Relaxed structures: R-3m Sb(0001) on R-3m Sb2Te2Se(0001)

1 cell of Sb(0001) on 1 of Sb2Te2Se(0001), with [2-1-10] along [1-210]; the film is strained by −3.0% and −3.0% in the plane and +4.2% along its normal. The learned potential PET-MAD placed the film on the substrate, for up to three pairs of terminations. DFT then relaxed up to 6 Å on each side of the interface, with the rest of the substrate held and the rest of the film rigid, and the same atoms of each slab alone.

The interface (14 Sb, 3 Se and 6 Te atoms), relaxed in r2SCAN+rVV10:
23
Lattice="4.1991 0 0 -2.0995 3.6365 0 0 0 57.6" pbc="T T F"
Te -2.095 3.635 6.979
Sb 2.103 1.214 8.702
Se 0.006 2.427 10.499
Sb 0 0 12.292
Te 2.099 1.212 14.027
Te 0 2.424 17.136
Sb 0 0 18.87
Se 2.099 1.212 20.652
Sb 0 2.424 22.433
Te 0 0 24.167
Te 2.099 1.212 27.276
Sb 0 2.424 29.011
Se 2.098 3.635 30.806
Sb 2.091 1.214 32.582
Te -0.007 2.425 34.325
Sb 2.1 3.627 37.173
Sb 2.096 1.204 38.741
Sb -0.011 2.42 41.153
Sb 2.082 3.636 42.714
Sb 2.082 1.212 45.07
Sb -0.018 2.422 46.631
Sb 4.176 0.002 49.053
Sb 2.076 1.212 50.618

The slab of R-3m Sb2Te2Se(0001) alone (6 Sb, 3 Se and 6 Te atoms), relaxed in r2SCAN+rVV10:
15
Lattice="4.1991 0 0 -2.0995 3.6365 0 0 0 40.96" pbc="T T F"
Te -2.095 3.635 6.807
Sb 2.103 1.214 8.53
Se 0.006 2.427 10.327
Sb 0 0 12.121
Te 2.099 1.212 13.855
Te 0 2.424 16.964
Sb 0 0 18.698
Se 2.099 1.212 20.48
Sb 0 2.424 22.261
Te 0 0 23.996
Te 2.099 1.212 27.105
Sb 0 2.424 28.839
Se 4.197 0.001 30.63
Sb 2.091 1.21 32.429
Te -0.005 2.425 34.153

The strained slab of R-3m Sb(0001) alone (8 Sb atoms), relaxed in r2SCAN+rVV10:
8
Lattice="4.1991 0 0 -2.0995 3.6365 0 0 0 26.88" pbc="T T F"
Sb 2.089 3.63 6.719
Sb 2.091 1.206 8.282
Sb -0.007 2.415 10.7
Sb 2.092 3.627 12.257
Sb 2.092 1.202 14.613
Sb -0.008 2.412 16.174
Sb 2.087 3.629 18.596
Sb 2.087 1.203 20.161
